Relaxed structures: amorphous Si79B21 oxynitride with 18% N

A learned potential made each cell by melting and quenching, and DFT then relaxed it at 0 K.

A cell of the glass, with its volume free (B8N12O54Si30), relaxed in r2SCAN+rVV10:
104
Lattice="11.3838 0 0 0 11.3838 0 0 0 11.3838" pbc="T T T"
Si 3.177 7.456 0.077
N 2.828 5.76 0.278
B 2.407 10.092 0.417
O 4.721 7.032 0.466
O 8.79 7.477 0.455
Si 0.85 2.077 0.551
Si 4.724 0.458 0.729
N 0.573 3.776 0.704
O 3.272 11.079 0.701
B 4.185 5.773 0.804
Si 8.285 5.984 0.901
Si 9.168 9.013 0.923
O 9.512 4.944 1.117
N 2.59 8.732 1.102
O 7.784 9.76 1.263
O 5.716 10.806 1.445
O 4.751 1.862 1.528
O 4.728 4.977 1.737
Si 10.808 4.342 1.841
B 6.871 10.386 2.046
O 0.933 1.552 2.091
B 1.867 8.494 2.241
O 10.107 8.914 2.206
O 7.505 6.021 2.331
O 10.501 3.02 2.748
O 0.075 5.564 2.715
O 6.562 3.468 2.848
Si 5.226 2.491 2.952
B 0.057 2.048 3.05
O 2.773 5.848 3.209
Si 4.138 4.974 3.276
N 1.124 8.294 3.265
Si 6.947 4.99 3.438
O 7.083 10.588 3.39
N 3.887 3.305 3.642
Si 10.967 8.846 3.557
Si 1.282 5.454 3.776
O 5.558 1.274 3.916
O 1.385 3.845 4.13
O 11.043 10.339 4.211
O 0.075 1.456 4.263
N 5.44 5.429 4.261
O 2.239 11.066 4.438
Si 6.193 11.339 4.539
O 10.085 8.028 4.644
Si 0.662 0.052 4.804
Si 2.738 3.321 4.897
N 7.781 4.923 4.923
O 4.899 10.403 4.88
O 1.102 6.202 5.188
Si 3.401 10.486 5.442
Si 6.14 4.688 5.669
O 8.278 9.79 5.741
O 2.414 2.084 5.843
O 3.178 4.617 5.833
O 3.012 8.936 5.802
N 7.092 0.509 5.922
Si 9.371 8.595 5.977
O 5.894 3.115 6.075
B 8.247 11.067 6.256
Si 1.953 5.555 6.445
Si 8.118 5.796 6.364
N 0.614 0.156 6.532
O 8.532 7.34 6.522
O 3.336 11.358 6.822
Si 6.785 1.958 6.855
O 9.277 0.137 7.037
Si 2.056 0.988 6.991
O 0.957 4.407 7.032
O 6.553 5.588 6.973
O 10.498 9.239 6.979
Si 2.417 8.254 7.1
O 8.212 2.568 7.293
O 9.159 4.974 7.262
Si 10.704 10.817 7.416
N 2.418 6.723 7.506
Si 9.04 3.639 8.15
O 1.885 9.388 8.115
O 6.025 1.616 8.254
O 1.925 1.634 8.451
O 10.566 3.208 8.497
Si 0.323 4.371 8.495
O 11.043 5.829 8.829
O 10.932 10.951 9.009
O 4.031 2.885 9.382
O 0.154 8.046 9.525
Si 2.464 2.646 9.598
O 8.37 3.985 9.566
N 1.582 4.107 9.624
Si 1.504 8.928 9.637
Si 5.435 2.13 9.668
B 0.048 6.708 9.776
O 2.855 8.092 10.024
B 7.322 4.167 10.403
O 6.321 3.235 10.454
O 5.179 0.818 10.596
Si 11.146 10.918 10.619
N 1.333 10.178 10.797
O 0.449 6.248 11.003
O 2.222 1.967 11.065
Si 1.425 4.931 11.141
O 11.153 1.048 11.23
O 7.297 5.277 11.209
O 9.97 9.962 11.236

A cell of the glass, with its volume free (B8N12O54Si30), relaxed in r2SCAN+rVV10:
104
Lattice="11.5218 0 0 0 11.5218 0 0 0 11.5218" pbc="T T T"
O 1.953 4.415 0.026
O 2.335 1.812 0.394
O 4.673 4.279 0.453
Si 6.233 4.815 0.623
O 10.398 7.619 0.847
O 9.614 10.932 0.78
Si 3.216 4.694 1.064
O 4.892 8.542 1.121
Si 3.814 9.742 1.282
Si 1.899 7.439 1.367
O 7.159 3.806 1.544
O 6.018 6.156 1.517
B 2.773 2.078 1.648
N 3.245 6.358 1.558
O 2.409 8.976 1.593
Si 4.798 7.1 1.899
B 10.812 7.222 2.089
N 2.923 3.452 2.211
O 0.646 7.115 2.381
Si 9.59 11.036 2.377
O 4.097 10.754 2.485
O 9.638 3.18 2.638
N 2.733 1.228 2.859
Si 8.072 3.64 2.858
O 10.479 0.728 2.984
O 9.85 6.862 2.976
O 9.885 9.539 3.045
O 8.053 11.014 3.001
B 3.414 0.077 3.316
O 7.226 8.428 3.261
O 0.604 2.78 3.502
O 5.005 7.49 3.465
Si 10.596 2.248 3.572
Si 2.219 2.73 3.554
O 8.129 5.021 3.701
Si 8.347 9.53 3.697
O 7.472 2.478 3.778
B 5.935 8.446 3.776
Si 9.283 6.009 4.206
O 5.842 0.573 4.318
O 5.559 9.449 4.588
N 3.48 11.24 4.748
O 10.56 5.227 4.834
Si 6.972 1.544 4.955
O 2.689 3.164 5.068
O 1.708 9.047 5.09
O 10.259 2.33 5.165
Si 5.136 10.893 5.165
O 8.692 6.9 5.42
N 8.452 9.507 5.413
O 8.143 0.621 5.639
Si 2.267 10.49 5.598
O 1.209 6.461 5.773
O 10.842 8.346 5.803
O 0.95 11.45 5.975
O 6.321 2.406 6.143
Si 11.513 5.429 6.121
Si 0.877 8.04 6.064
Si 9.261 8.216 6.188
B 10.426 3.142 6.259
Si 7.741 10.721 6.324
Si 1.769 2.962 6.354
N 0.353 3.776 6.461
N 5.987 10.857 6.649
O 9.432 3.619 6.989
O 3.024 10.172 7.014
N 2.226 1.747 7.388
O 10.813 6.108 7.393
Si 0.921 0.568 7.488
O 1.265 8.368 7.637
Si 6.304 2.498 7.757
O 11.143 1.423 7.9
N 9.108 8.147 7.914
O 4.711 2.788 8.03
N 8.031 10.448 7.99
O 7.368 3.563 8.22
Si 2.094 9.62 8.231
B 8.797 3.795 8.304
Si 6.442 11.065 8.298
O 6.539 1.124 8.609
Si 3.459 1.975 8.605
Si 9.826 6.658 8.559
O 1.104 10.892 8.555
B 8.718 9.365 8.653
N 8.84 5.319 8.895
O 3.705 0.522 9.254
O 9.427 2.883 9.269
Si 10.61 1.85 9.428
O 5.6 10.295 9.446
O 3.082 9.406 9.467
O 2.789 2.992 9.635
O 10.723 7.119 9.815
B 7.856 5.29 9.851
Si 4.088 10.614 9.928
O 8.969 9.555 10.009
O 10.251 0.415 10.071
O 0.308 2.512 10.316
N 6.926 5.172 10.714
O 11.355 9.551 10.84
Si 10.034 10.517 10.793
Si 1.761 2.95 10.86
Si 11.312 7.928 11.057
O 1.291 7.396 11.375
O 3.908 10.69 11.506

A cell of the glass, with its volume free (B8N12O52Si29), relaxed in r2SCAN+rVV10:
101
Lattice="11.1012 0 0 0 11.1012 0 0 0 11.1012" pbc="T T T"
O 2.439 2.241 0.043
Si 0.042 11.02 0.181
N 6.613 0.11 0.28
Si 3.731 3.174 0.324
O 11.049 9.392 0.341
B 0.507 5.363 0.353
O 1.552 6.216 0.536
Si 6.381 6.921 0.54
O 2.935 8.528 0.473
Si 8.438 0.269 0.586
O 7.83 6.314 0.848
O 4.864 2.143 0.911
O 8.557 1.75 1.13
Si 9.3 3.2 1.118
O 5.224 6.011 1.137
Si 9.386 6.706 1.084
N 10.465 5.387 1.334
O 6.179 8.385 1.251
Si 6.594 9.876 1.54
N 0.248 0.79 1.564
O 3.494 4.2 1.555
Si 5.754 1.085 1.667
B 2.436 9.012 1.676
N 8.264 10.138 1.793
O 2.25 10.346 1.902
O 8.09 3.963 1.968
N 10.661 3.152 2.181
Si 4.554 5.168 2.333
O 9.344 7.738 2.329
O 5.431 10.718 2.357
B 0.169 1.859 2.49
B 10.831 4.542 2.526
O 2.103 8.065 2.599
O 6.573 1.877 2.773
Si 9.355 9.269 2.854
O 10.803 9.87 2.905
Si 1.027 10.854 2.999
Si 7.029 3.412 3.075
O 5.717 4.334 3.084
O 3.813 6.107 3.393
N 0.733 1.365 3.748
O 0.162 5.041 3.71
Si 1.646 8.338 4.138
O 1.681 9.946 4.329
O 0.154 7.679 4.376
O 8.777 9.433 4.372
O 7.633 3.32 4.575
B 3.841 6.677 4.645
Si 10.972 6.158 4.854
O 8.126 0.755 5.086
N 2.653 7.356 5.14
Si 0.175 1.552 5.349
O 9.42 5.977 5.285
O 4.972 6.513 5.391
Si 9.079 10.579 5.486
Si 8.385 2.283 5.557
O 10.574 0.079 5.685
N 10.038 2.703 5.775
O 0.871 5.974 6.147
B 2.028 6.721 6.309
O 1.34 2.029 6.369
O 7.094 5.689 6.629
Si 8.682 5.967 6.73
Si 5.625 6.338 6.861
O 8.627 9.965 6.901
N 8.096 2.436 7.29
Si 9.71 3.216 7.415
O 8.974 7.381 7.427
O 5.872 7.828 7.53
N 5.233 2.914 7.624
O 9.351 4.792 7.62
O 2.534 6.869 7.557
Si 1.53 2.647 7.851
O 2.581 3.885 7.928
N 4.575 5.567 7.939
Si 6.582 2.167 7.958
Si 8.934 8.869 8.024
Si 4.189 3.952 8.364
B 3.482 6.413 8.407
N 11.017 2.989 8.545
O 2.381 1.49 8.584
O 10.289 9.151 8.83
O 6.494 0.831 8.872
Si 6.265 8.316 9.011
O 7.745 8.955 9.112
O 5.343 9.553 9.479
O 3.445 6.696 9.743
O 1.164 7.851 9.703
B 10.76 3.622 9.868
Si 5.578 11.079 9.909
O 4.232 3.807 10.033
Si 2.548 0.999 10.087
O 6.198 7.097 10.057
O 4.07 0.433 10.21
Si 10.849 8.43 10.157
O 1.286 0.034 10.261
O 0.586 4.494 10.389
O 9.616 0.14 10.595
O 9.597 3.372 10.588
Si 2.312 7.318 10.698
O 9.863 7.274 10.728

A cell of the glass, with its volume free (B8N12O54Si30), relaxed in r2SCAN+rVV10:
104
Lattice="11.3421 0 0 0 11.3421 0 0 0 11.3421" pbc="T T T"
Si 5.255 0.293 0.332
Si 4.351 4.23 0.342
Si 2.615 6.643 0.403
Si 8.557 9.592 0.428
Si 10.397 0.61 0.746
O 9.731 5.645 0.748
Si 7.859 1.98 0.916
O 9.799 8.705 0.952
O 3.889 0.712 1.075
Si 11.278 9.378 1.115
O 7.812 3.565 1.193
O 5.42 5.113 1.159
O 1.119 6.212 1.178
O 3.774 3.08 1.313
N 6.663 0.819 1.359
N 3.686 7.595 1.411
B 3.32 1.829 1.612
Si 8.764 4.813 1.748
O 7.577 9.711 1.731
O 11.107 10.893 1.717
O 9.374 1.611 1.792
O 0.772 8.561 2.218
O 2.262 1.64 2.432
O 7.642 5.77 2.428
Si 6.058 5.401 2.608
Si 6.943 10.929 2.58
Si 1.01 7.041 2.653
O 9.74 4.053 2.81
Si 3.887 7.424 3.116
Si 9.963 2.516 3.197
O 0.143 2.113 3.265
O 5.533 10.629 3.287
O 5.901 4.027 3.45
O 5.264 6.571 3.387
B 1.513 2.077 3.461
N 2.417 6.675 3.565
O 0.014 6.525 3.822
O 7.977 11.244 3.787
O 3.977 8.778 3.976
O 6.455 1.918 4.306
O 9.061 2.093 4.444
B 6.23 3.245 4.489
Si 4.729 10.07 4.581
O 2.063 2.441 4.65
Si 7.787 1.13 4.832
Si 1.321 6.323 4.879
O 3.676 11.157 5.192
O 1.315 4.805 5.332
O 8.469 5.082 5.719
O 6.383 3.762 5.759
O 5.688 9.648 5.835
Si 1.402 3.315 5.865
O 1.603 9.886 6.023
B 7.174 4.768 6.145
O 1.398 7.282 6.131
O 10.659 8.832 6.081
O 11.277 2.73 6.172
N 7.659 0.709 6.455
Si 2.781 10.825 6.543
B 8.301 6.198 6.556
B 9.511 8.5 6.671
O 9.138 7.185 6.778
Si 0.805 8.679 6.785
O 10.256 0.418 6.994
N 6.938 5.872 7.063
O 2.256 3.322 7.226
B 5.852 6.686 7.242
O 8.663 9.466 7.161
O 2.178 0.765 7.335
Si 10.446 2.021 7.347
N 4.887 7.52 7.325
Si 5.11 9.171 7.315
Si 8.814 11.048 7.334
O 8.993 2.777 7.454
O 3.765 10.045 7.571
Si 7.752 1.798 7.824
Si 2.618 2.07 8.194
O 4.213 2.041 8.314
N 0.779 8.744 8.395
O 6.62 2.702 8.477
O 6.099 9.589 8.565
N 8.307 0.45 8.811
O 11.08 2.175 8.798
Si 5.33 2.392 9.39
O 2.048 2.259 9.704
Si 1.008 8.284 9.911
Si 6.129 9.1 10.101
B 8.6 0.631 10.168
Si 0.5 2.671 10.152
O 5.568 1.095 10.313
O 5.027 3.65 10.344
O 0.044 6.966 10.376
O 5.298 7.729 10.409
N 2.588 7.875 10.573
O 7.68 9.003 10.555
O 8.282 1.892 10.699
N 0.24 4.179 10.682
O 0.597 9.478 11.011
Si 11.139 5.613 11.215
N 5.068 9.976 11.234
N 9.206 11.098 11.184
O 0.035 1.556 11.298
O 3.142 5.209 11.27
Si 4.093 8.479 11.291

A cell of the glass, with its volume free (B8N12O54Si30), relaxed in r2SCAN+rVV10:
104
Lattice="11.2148 0 0 0 11.2148 0 0 0 11.2148" pbc="T T T"
O 4.902 2.677 0.021
N 2.443 8.042 0.1
N 2.802 0.993 0.282
O 9.975 5.313 0.738
O 9.606 2.384 1.021
O 0.626 10.479 0.982
Si 3.31 8.539 1.416
O 4.869 8.096 1.475
Si 4.751 2.909 1.627
O 3.467 10.126 1.672
Si 3.35 0.481 1.846
O 3.332 3.626 1.93
O 9.518 7.41 1.897
Si 10.365 6.088 2.106
O 0.639 6.703 2.149
O 9.331 9.926 2.082
O 5.991 3.77 2.158
N 4.803 1.321 2.306
O 1.053 3.094 2.328
O 7.206 8.181 2.339
Si 10.878 10.411 2.297
O 7.678 1.016 2.449
Si 9.167 1.721 2.441
B 2.175 3.881 2.609
Si 8.719 8.53 2.658
Si 5.737 8.662 2.722
O 2.681 8.033 2.834
O 2.14 0.757 2.902
N 10.631 0.816 2.889
O 5.914 10.251 2.913
B 6.231 4.851 2.953
Si 6.194 0.607 3.071
O 7.545 5.201 3.093
Si 0.861 1.717 3.183
Si 1.152 7.824 3.237
O 0.35 9.25 3.239
O 9.026 2.919 3.518
O 2.12 4.852 3.542
O 10.084 5.278 3.469
O 5.227 5.506 3.585
Si 8.75 4.464 3.875
O 5.133 8.07 4.113
O 8.968 8.33 4.241
O 6.192 0.934 4.679
O 1.028 2.212 4.711
O 1.093 7.067 4.666
Si 4.909 6.591 4.755
Si 1.93 5.681 4.917
O 8.347 4.512 5.436
O 3.437 6.189 5.353
O 8.023 10.468 5.364
O 3.367 3.201 5.71
Si 8.677 9.024 5.652
O 2.707 0.556 5.833
Si 2.173 2.072 5.837
O 5.939 3.601 5.833
Si 7.157 0.488 5.919
O 1.019 4.786 5.924
O 5.963 6.531 5.975
N 8.148 1.86 6.263
Si 7.486 3.46 6.336
O 10.101 9.312 6.363
O 7.715 8.108 6.545
O 10.314 0.771 6.601
B 9.539 1.905 6.678
Si 4.637 3.271 6.737
B 6.85 7.095 6.859
B 2.612 10.854 6.863
Si 0.445 3.8 7.099
Si 10.841 10.541 7.083
O 1.401 2.481 7.197
N 10.041 3.212 7.2
O 4.723 1.777 7.271
N 1.34 10.368 7.292
O 6.381 11.132 7.262
O 3.772 10.527 7.527
Si 4.961 0.345 7.935
N 7.443 3.843 7.992
N 4.639 4.313 8.175
N 6.836 6.54 8.169
O 0.69 4.701 8.395
Si 9.077 3.807 8.57
Si 6.207 4.93 8.597
B 0.954 10.34 8.699
O 10.772 10.336 8.729
B 3.566 3.992 9.152
N 9.322 5.362 9.217
O 3.195 2.676 9.338
O 4.848 0.589 9.548
Si 7.869 6.313 9.524
O 9.409 2.728 9.736
O 2.821 4.933 9.84
O 1.745 10.522 9.77
Si 1.188 4.874 9.896
O 6.712 5.256 10.153
Si 3.935 1.666 10.387
N 0.541 6.442 10.369
Si 10.029 6.167 10.548
O 8.778 7.3 10.491
O 0.169 1.239 10.63
O 0.452 3.743 10.794
Si 10.514 2.561 10.9
B 1.476 7.311 10.909
Si 1.318 0.204 11.054
